Relaxed surfaces of PdFe5VCo (P4/mmm)

Miller indices refer to the conventional cell with roughly a = 4.1 Å, c = 11.8 Å. A slab's termination, or an adsorbate's site, needn't be the most stable one. Unless it was free, the lattice is the bulk crystal's, which may come from another functional.

A (001) slab with H added as an adsorbate (8 Co, 40 Fe, 1 H, 8 Pd and 8 V atoms, net moment 0.4 μB), relaxed in r2SCAN with the first 52 atoms held:
65
Lattice="4.0838 4.0838 0 -4.0838 4.0838 0 0 0 36.719" pbc="T T F"
Pd 0 0 6.116
Pd -2.042 2.042 6.132
Pd 2.042 2.042 6.132
Pd 0 4.084 6.116
Fe 0 2.042 7.667
Fe -2.042 4.084 7.667
Fe 2.042 4.084 7.667
Fe 0 6.126 7.667
V 0 0 9.11
Fe -2.042 2.042 9.117
Fe 2.042 2.042 9.117
V 0 4.084 9.11
Fe 0 2.042 10.599
Fe -2.042 4.084 10.599
Fe 2.042 4.084 10.599
Fe 0 6.126 10.599
Co 0 0 11.984
Co -2.042 2.042 11.984
Co 2.042 2.042 11.984
Co 0 4.084 11.984
Fe 0 2.042 13.369
Fe -2.042 4.084 13.369
Fe 2.042 4.084 13.369
Fe 0 6.126 13.369
V 0 0 14.858
Fe -2.042 2.042 14.85
Fe 2.042 2.042 14.85
V 0 4.084 14.858
Fe 0 2.042 16.281
Fe -2.042 4.084 16.281
Fe 2.042 4.084 16.281
Fe 0 6.126 16.281
Pd 0 0 17.938
Pd -2.042 2.042 17.938
Pd 2.042 2.042 17.938
Pd 0 4.084 17.938
Fe 0 2.042 19.594
Fe -2.042 4.084 19.594
Fe 2.042 4.084 19.594
Fe 0 6.126 19.594
V 0 0 21.017
Fe -2.042 2.042 21.025
Fe 2.042 2.042 21.025
V 0 4.084 21.017
Fe 0 2.042 22.506
Fe -2.042 4.084 22.506
Fe 2.042 4.084 22.506
Fe 0 6.126 22.506
Co 0 0 23.891
Co -2.042 2.042 23.891
Co 2.042 2.042 23.891
Co 0 4.084 23.891
Fe 0 2.04 25.266
Fe -2.044 4.084 25.266
Fe 2.044 4.084 25.266
Fe 0 6.128 25.266
V 0 0 26.796
Fe -2.042 2.042 26.766
Fe 2.042 2.042 26.766
V 0 4.084 26.768
Fe 0 2.053 28.14
Fe -2.031 4.084 28.14
Fe 2.031 4.084 28.14
Fe 0 6.115 28.14
H 0 0 28.657

A (001) slab with H added as an adsorbate (8 Co, 40 Fe, 1 H, 8 Pd and 8 V atoms, net moment 1.2 μB), relaxed in r2SCAN with the first 52 atoms held:
65
Lattice="4.0838 4.0838 0 -4.0838 4.0838 0 0 0 36.719" pbc="T T F"
Pd 0 0 6.116
Pd -2.042 2.042 6.132
Pd 2.042 2.042 6.132
Pd 0 4.084 6.116
Fe 0 2.042 7.667
Fe -2.042 4.084 7.667
Fe 2.042 4.084 7.667
Fe 0 6.126 7.667
V 0 0 9.11
Fe -2.042 2.042 9.117
Fe 2.042 2.042 9.117
V 0 4.084 9.11
Fe 0 2.042 10.599
Fe -2.042 4.084 10.599
Fe 2.042 4.084 10.599
Fe 0 6.126 10.599
Co 0 0 11.984
Co -2.042 2.042 11.984
Co 2.042 2.042 11.984
Co 0 4.084 11.984
Fe 0 2.042 13.369
Fe -2.042 4.084 13.369
Fe 2.042 4.084 13.369
Fe 0 6.126 13.369
V 0 0 14.858
Fe -2.042 2.042 14.85
Fe 2.042 2.042 14.85
V 0 4.084 14.858
Fe 0 2.042 16.281
Fe -2.042 4.084 16.281
Fe 2.042 4.084 16.281
Fe 0 6.126 16.281
Pd 0 0 17.938
Pd -2.042 2.042 17.938
Pd 2.042 2.042 17.938
Pd 0 4.084 17.938
Fe 0 2.042 19.594
Fe -2.042 4.084 19.594
Fe 2.042 4.084 19.594
Fe 0 6.126 19.594
V 0 0 21.017
Fe -2.042 2.042 21.025
Fe 2.042 2.042 21.025
V 0 4.084 21.017
Fe 0 2.042 22.506
Fe -2.042 4.084 22.506
Fe 2.042 4.084 22.506
Fe 0 6.126 22.506
Co 0 0 23.891
Co -2.042 2.042 23.891
Co 2.042 2.042 23.891
Co 0 4.084 23.891
Fe -0.006 2.028 25.276
Fe -2.042 4.091 25.272
Fe 2.056 4.089 25.276
Fe -0.007 6.126 25.272
Fe -2.051 2.051 26.748
Fe 2.035 2.048 26.756
V -4.073 4.073 26.803
V 0.004 4.08 26.751
Fe -0.111 1.99 28.177
Fe -1.904 4.17 28.166
Fe 2.094 4.195 28.177
Fe -0.086 5.988 28.166
H -0.101 0.101 28.656

A (001) slab with H added as an adsorbate (8 Co, 40 Fe, 1 H, 8 Pd and 8 V atoms, net moment 1.5 μB), relaxed in r2SCAN with the first 52 atoms held:
65
Lattice="4.0838 4.0838 0 -4.0838 4.0838 0 0 0 36.719" pbc="T T F"
Pd 0 0 6.116
Pd -2.042 2.042 6.132
Pd 2.042 2.042 6.132
Pd 0 4.084 6.116
Fe 0 2.042 7.667
Fe -2.042 4.084 7.667
Fe 2.042 4.084 7.667
Fe 0 6.126 7.667
V 0 0 9.11
Fe -2.042 2.042 9.117
Fe 2.042 2.042 9.117
V 0 4.084 9.11
Fe 0 2.042 10.599
Fe -2.042 4.084 10.599
Fe 2.042 4.084 10.599
Fe 0 6.126 10.599
Co 0 0 11.984
Co -2.042 2.042 11.984
Co 2.042 2.042 11.984
Co 0 4.084 11.984
Fe 0 2.042 13.369
Fe -2.042 4.084 13.369
Fe 2.042 4.084 13.369
Fe 0 6.126 13.369
V 0 0 14.858
Fe -2.042 2.042 14.85
Fe 2.042 2.042 14.85
V 0 4.084 14.858
Fe 0 2.042 16.281
Fe -2.042 4.084 16.281
Fe 2.042 4.084 16.281
Fe 0 6.126 16.281
Pd 0 0 17.938
Pd -2.042 2.042 17.938
Pd 2.042 2.042 17.938
Pd 0 4.084 17.938
Fe 0 2.042 19.594
Fe -2.042 4.084 19.594
Fe 2.042 4.084 19.594
Fe 0 6.126 19.594
V 0 0 21.017
Fe -2.042 2.042 21.025
Fe 2.042 2.042 21.025
V 0 4.084 21.017
Fe 0 2.042 22.506
Fe -2.042 4.084 22.506
Fe 2.042 4.084 22.506
Fe 0 6.126 22.506
Co 0 0 23.891
Co -2.042 2.042 23.891
Co 2.042 2.042 23.891
Co 0 4.084 23.891
Fe -0.008 2.046 25.279
Fe -2.037 4.076 25.279
Fe 2.05 4.078 25.27
Fe -0.006 6.134 25.27
V 0.01 0.01 26.773
Fe 2.028 2.028 26.769
V 0.011 4.095 26.757
Fe 2.034 6.118 26.762
Fe -0.069 2.159 28.196
Fe -1.925 4.015 28.196
Fe 2.138 3.985 28.158
Fe -0.099 6.222 28.158
H -0.815 3.269 29.294

A (001) slab (8 Co, 40 Fe, 8 Pd and 8 V atoms, net moment 2.2 μB), relaxed in r2SCAN with the first 52 atoms held:
64
Lattice="4.0838 4.0838 0 -4.0838 4.0838 0 0 0 36.719" pbc="T T F"
Pd 0 0 6.116
Pd -2.042 2.042 6.132
Pd 2.042 2.042 6.132
Pd 0 4.084 6.116
Fe 0 2.042 7.667
Fe -2.042 4.084 7.667
Fe 2.042 4.084 7.667
Fe 0 6.126 7.667
V 0 0 9.11
Fe -2.042 2.042 9.117
Fe 2.042 2.042 9.117
V 0 4.084 9.11
Fe 0 2.042 10.599
Fe -2.042 4.084 10.599
Fe 2.042 4.084 10.599
Fe 0 6.126 10.599
Co 0 0 11.984
Co -2.042 2.042 11.984
Co 2.042 2.042 11.984
Co 0 4.084 11.984
Fe 0 2.042 13.369
Fe -2.042 4.084 13.369
Fe 2.042 4.084 13.369
Fe 0 6.126 13.369
V 0 0 14.858
Fe -2.042 2.042 14.85
Fe 2.042 2.042 14.85
V 0 4.084 14.858
Fe 0 2.042 16.281
Fe -2.042 4.084 16.281
Fe 2.042 4.084 16.281
Fe 0 6.126 16.281
Pd 0 0 17.938
Pd -2.042 2.042 17.938
Pd 2.042 2.042 17.938
Pd 0 4.084 17.938
Fe 0 2.042 19.594
Fe -2.042 4.084 19.594
Fe 2.042 4.084 19.594
Fe 0 6.126 19.594
V 0 0 21.017
Fe -2.042 2.042 21.025
Fe 2.042 2.042 21.025
V 0 4.084 21.017
Fe 0 2.042 22.506
Fe -2.042 4.084 22.506
Fe 2.042 4.084 22.506
Fe 0 6.126 22.506
Co 0 0 23.891
Co -2.042 2.042 23.891
Co 2.042 2.042 23.891
Co 0 4.084 23.891
Fe -0.006 2.035 25.271
Fe -2.035 4.089 25.271
Fe 2.049 4.09 25.271
Fe -0.006 6.119 25.271
Fe -2.048 2.048 26.769
Fe 2.035 2.049 26.77
V -4.078 4.078 26.765
V 0.006 4.078 26.766
Fe -0.097 1.949 28.159
Fe -1.95 4.181 28.157
Fe 2.135 4.181 28.159
Fe -0.097 6.034 28.157

A (001) slab with N added as an adsorbate (8 Co, 40 Fe, 1 N, 8 Pd and 8 V atoms, net moment 1.4 μB), relaxed in r2SCAN with the first 52 atoms held:
65
Lattice="4.0838 4.0838 0 -4.0838 4.0838 0 0 0 36.719" pbc="T T F"
Pd 0 0 6.116
Pd -2.042 2.042 6.132
Pd 2.042 2.042 6.132
Pd 0 4.084 6.116
Fe 0 2.042 7.667
Fe -2.042 4.084 7.667
Fe 2.042 4.084 7.667
Fe 0 6.126 7.667
V 0 0 9.11
Fe -2.042 2.042 9.117
Fe 2.042 2.042 9.117
V 0 4.084 9.11
Fe 0 2.042 10.599
Fe -2.042 4.084 10.599
Fe 2.042 4.084 10.599
Fe 0 6.126 10.599
Co 0 0 11.984
Co -2.042 2.042 11.984
Co 2.042 2.042 11.984
Co 0 4.084 11.984
Fe 0 2.042 13.369
Fe -2.042 4.084 13.369
Fe 2.042 4.084 13.369
Fe 0 6.126 13.369
V 0 0 14.858
Fe -2.042 2.042 14.85
Fe 2.042 2.042 14.85
V 0 4.084 14.858
Fe 0 2.042 16.281
Fe -2.042 4.084 16.281
Fe 2.042 4.084 16.281
Fe 0 6.126 16.281
Pd 0 0 17.938
Pd -2.042 2.042 17.938
Pd 2.042 2.042 17.938
Pd 0 4.084 17.938
Fe 0 2.042 19.594
Fe -2.042 4.084 19.594
Fe 2.042 4.084 19.594
Fe 0 6.126 19.594
V 0 0 21.017
Fe -2.042 2.042 21.025
Fe 2.042 2.042 21.025
V 0 4.084 21.017
Fe 0 2.042 22.506
Fe -2.042 4.084 22.506
Fe 2.042 4.084 22.506
Fe 0 6.126 22.506
Co 0 0 23.891
Co -2.042 2.042 23.891
Co 2.042 2.042 23.891
Co 0 4.084 23.891
Fe 0.029 2.042 25.277
Fe -2.042 4.113 25.277
Fe 2.042 4.055 25.277
Fe -0.03 6.126 25.277
Fe 2.04 6.126 26.647
V 0.001 0.001 26.797
V 0.001 4.083 26.797
Fe 2.042 2.042 26.864
Fe -0.129 2.042 28.21
Fe -2.043 3.954 28.209
Fe 2.041 4.214 28.209
Fe 0.129 6.126 28.209
N -2.042 2.042 28.709

A (001) slab (8 Co, 40 Fe, 8 Pd and 8 V atoms, net moment 2.2 μB), relaxed in r2SCAN with the first 52 atoms held:
64
Lattice="4.0838 4.0838 0 -4.0838 4.0838 0 0 0 36.719" pbc="T T F"
Pd 0 0 6.116
Pd -2.042 2.042 6.132
Pd 2.042 2.042 6.132
Pd 0 4.084 6.116
Fe 0 2.042 7.667
Fe -2.042 4.084 7.667
Fe 2.042 4.084 7.667
Fe 0 6.126 7.667
V 0 0 9.11
Fe -2.042 2.042 9.117
Fe 2.042 2.042 9.117
V 0 4.084 9.11
Fe 0 2.042 10.599
Fe -2.042 4.084 10.599
Fe 2.042 4.084 10.599
Fe 0 6.126 10.599
Co 0 0 11.984
Co -2.042 2.042 11.984
Co 2.042 2.042 11.984
Co 0 4.084 11.984
Fe 0 2.042 13.369
Fe -2.042 4.084 13.369
Fe 2.042 4.084 13.369
Fe 0 6.126 13.369
V 0 0 14.858
Fe -2.042 2.042 14.85
Fe 2.042 2.042 14.85
V 0 4.084 14.858
Fe 0 2.042 16.281
Fe -2.042 4.084 16.281
Fe 2.042 4.084 16.281
Fe 0 6.126 16.281
Pd 0 0 17.938
Pd -2.042 2.042 17.938
Pd 2.042 2.042 17.938
Pd 0 4.084 17.938
Fe 0 2.042 19.594
Fe -2.042 4.084 19.594
Fe 2.042 4.084 19.594
Fe 0 6.126 19.594
V 0 0 21.017
Fe -2.042 2.042 21.025
Fe 2.042 2.042 21.025
V 0 4.084 21.017
Fe 0 2.042 22.506
Fe -2.042 4.084 22.506
Fe 2.042 4.084 22.506
Fe 0 6.126 22.506
Co 0 0 23.891
Co -2.042 2.042 23.891
Co 2.042 2.042 23.891
Co 0 4.084 23.891
Fe 0.01 2.042 25.276
Fe -2.052 4.084 25.271
Fe 2.032 4.083 25.271
Fe 0.006 6.126 25.274
Fe -2.031 2.042 26.771
V -0.011 4.086 26.765
V 4.072 4.081 26.765
Fe -2.03 6.126 26.773
Fe 0.148 2.042 28.166
Fe -2.187 4.088 28.161
Fe 1.897 4.08 28.161
Fe 0.152 6.126 28.164
